Relaxed surfaces of TiN (Fm-3m)

Miller indices refer to the conventional cell with roughly a = 4.2 Å. A slab's termination, or an adsorbate's site, needn't be the most stable one. Unless it was free, the lattice is the bulk crystal's, which may come from another functional.

A (100) slab (4 N and 4 Ti atoms), relaxed in r2SCAN:
8
Lattice="2.9928 0 0 0 2.9928 0 0 0 21.0486" pbc="T T F"
N 1.496 1.496 7.315
Ti 0 0 7.475
N 0 0 9.437
Ti 1.496 1.496 9.509
Ti 0 0 11.54
N 1.496 1.496 11.611
Ti 1.496 1.496 13.574
N 0 0 13.733

A (100) slab with N added as an adsorbate (17 N and 16 Ti atoms), relaxed in r2SCAN with the first 16 atoms held:
33
Lattice="5.9855 0 0 0 5.9855 0 0 0 21.0486" pbc="T T F"
N 1.496 1.496 6.065
N 4.489 1.496 6.065
N 1.496 4.489 6.065
N 4.489 4.489 6.065
Ti 0 0 6.225
Ti 2.993 0 6.225
Ti 0 2.993 6.225
Ti 2.993 2.993 6.225
N 0 0 8.187
N 2.993 0 8.187
N 0 2.993 8.187
N 2.993 2.993 8.187
Ti 1.496 1.496 8.259
Ti 4.489 1.496 8.259
Ti 1.496 4.489 8.259
Ti 4.489 4.489 8.259
Ti 0 3.013 10.289
Ti 2.993 3.011 10.284
Ti 0 5.945 10.285
Ti 2.993 5.955 10.295
N 1.5 1.495 10.355
N 4.485 1.495 10.355
N 1.501 4.49 10.388
N 4.485 4.49 10.388
Ti 1.538 1.559 12.299
Ti 4.448 1.559 12.299
N 0 2.915 12.39
N 2.993 0.02 12.484
N 0 0.095 12.483
N 2.993 3.013 12.517
Ti 1.472 4.481 12.456
Ti 4.513 4.481 12.456
N 0 5.24 13.607

A (100) slab with N added as an adsorbate (17 N and 16 Ti atoms), relaxed in r2SCAN with the first 16 atoms held:
33
Lattice="5.9855 0 0 0 5.9855 0 0 0 21.0486" pbc="T T F"
N 1.496 1.496 6.065
N 4.489 1.496 6.065
N 1.496 4.489 6.065
N 4.489 4.489 6.065
Ti 0 0 6.225
Ti 2.993 0 6.225
Ti 0 2.993 6.225
Ti 2.993 2.993 6.225
N 0 0 8.187
N 2.993 0 8.187
N 0 2.993 8.187
N 2.993 2.993 8.187
Ti 1.496 1.496 8.259
Ti 4.489 1.496 8.259
Ti 1.496 4.489 8.259
Ti 4.489 4.489 8.259
Ti 0.02 0.02 10.267
Ti 2.988 0.012 10.317
Ti 0.012 2.988 10.317
Ti 2.982 2.982 10.254
N 1.502 1.502 10.392
N 4.481 1.504 10.39
N 1.504 4.481 10.39
N 4.477 4.477 10.366
Ti 4.421 4.421 12.322
N 5.951 5.951 12.263
Ti 4.492 1.505 12.411
Ti 1.505 4.492 12.411
Ti 1.491 1.491 12.455
N 2.974 2.974 12.509
N 5.967 3.017 12.484
N 3.017 5.967 12.484
N 0.257 0.257 13.573
